Relaxed structures: I41/amd Sn(100) on P42/mnm IrO2(100)

3 cells of Sn(100) on 4 of IrO2(100), with [001] along [001]; the film is strained by +2.1% and −0.8% in the plane and −0.7% along its normal. The learned potential PET-MAD placed the film on the substrate, for up to three pairs of terminations. DFT then relaxed up to 6 Å on each side of the interface, with the rest of the substrate held and the rest of the film rigid, and the same atoms of each slab alone.

The interface (Ir24O48Sn24), relaxed in r2SCAN+rVV10:
96
Lattice="3.1588 0 0 0 17.8806 0 0 0 38.4" pbc="T T F"
O 3.157 1.662 7.496
O 3.157 6.132 7.496
O 3.157 10.602 7.496
O 3.157 15.072 7.496
Ir 1.576 2.199 8.498
Ir 1.576 6.669 8.498
Ir 1.576 11.139 8.498
Ir 1.576 15.61 8.498
O 3.156 3.123 9.348
O 3.156 7.593 9.348
O 3.156 12.063 9.348
O 3.156 16.534 9.348
O 1.58 0.891 9.897
O 1.58 5.361 9.897
O 1.58 9.831 9.897
O 1.58 14.301 9.897
Ir 0 0.009 10.741
Ir 0 4.479 10.741
Ir 0 8.95 10.741
Ir 0 13.42 10.741
O 1.58 3.613 11.611
O 1.58 8.083 11.611
O 1.58 12.553 11.611
O 1.58 17.023 11.611
O 3.158 1.378 12.131
O 3.158 5.848 12.131
O 3.158 10.318 12.131
O 3.158 14.789 12.131
Ir 1.579 2.235 12.998
Ir 1.579 6.705 12.998
Ir 1.579 11.175 12.998
Ir 1.579 15.646 12.998
O 0 3.09 13.853
O 0 7.56 13.853
O 0 12.03 13.853
O 0 16.5 13.853
O 1.579 0.855 14.378
O 1.579 5.325 14.378
O 1.579 9.795 14.378
O 1.579 14.265 14.378
Ir 3.157 0.006 15.23
Ir 0.003 8.943 15.24
Ir 3.154 13.407 15.221
Ir 0.003 4.461 15.254
O 1.582 3.585 16.114
O 1.585 8.085 16.098
O 1.575 12.554 16.07
O 1.575 17.022 16.052
O 0.011 10.342 16.617
O 3.134 14.78 16.586
O 3.156 1.344 16.666
O 0.013 5.844 16.651
Ir 1.549 15.641 17.417
Ir 1.577 2.212 17.525
Ir 1.595 6.732 17.501
Ir 1.593 11.22 17.472
O 3.131 16.523 18.207
O 0 3.102 18.318
O 0.022 7.608 18.327
O 0.004 12.072 18.331
O 1.513 14.283 18.804
O 1.6 5.448 18.939
O 1.636 9.934 18.883
O 1.565 0.907 18.986
Ir 0.019 4.551 19.745
Ir 0.063 9.096 19.74
Ir 3.143 17.82 19.748
Ir 3.091 13.531 19.791
O 1.56 16.749 20.446
O 1.597 3.532 20.493
O 1.637 8.111 20.533
O 1.491 12.558 20.727
Sn 1.51 14.959 21.484
Sn 0.46 10.939 21.648
Sn 0.078 5.859 22.047
Sn 0.048 0.779 22.203
Sn 1.711 3.243 22.565
Sn 1.817 8.38 22.626
Sn 0.369 11.816 24.513
Sn 1.219 14.876 24.549
Sn 0.3 17.828 24.987
Sn 0.276 5.891 25.133
Sn 0.792 2.896 25.394
Sn 0.585 8.919 25.404
Sn 2.108 2.898 28.069
Sn 2.385 5.88 28.069
Sn 2.108 8.858 28.069
Sn 2.385 11.84 28.069
Sn 2.108 14.818 28.069
Sn 2.385 17.8 28.069
Sn 0.662 2.909 30.794
Sn 0.639 5.89 30.797
Sn 0.662 8.869 30.794
Sn 0.639 11.85 30.797
Sn 0.662 14.829 30.794
Sn 0.639 17.81 30.797

The strained slab of I41/amd Sn(100) alone (Sn24), relaxed in r2SCAN+rVV10:
24
Lattice="3.1588 0 0 0 17.8806 0 0 0 21.6" pbc="T T F"
Sn 2.152 2.922 6.607
Sn 2.152 5.902 6.608
Sn 2.153 8.882 6.604
Sn 2.152 11.864 6.607
Sn 2.154 14.842 6.607
Sn 2.153 17.824 6.609
Sn 0.635 2.914 9.321
Sn 0.516 5.893 9.323
Sn 0.637 8.872 9.322
Sn 0.516 11.85 9.323
Sn 0.635 14.83 9.322
Sn 0.519 17.812 9.323
Sn 2.026 2.909 12.268
Sn 2.303 5.891 12.268
Sn 2.026 8.869 12.268
Sn 2.303 11.851 12.268
Sn 2.026 14.829 12.268
Sn 2.303 17.811 12.268
Sn 0.58 2.92 14.994
Sn 0.558 5.901 14.996
Sn 0.58 8.88 14.994
Sn 0.558 11.861 14.996
Sn 0.58 14.84 14.994
Sn 0.558 17.821 14.996
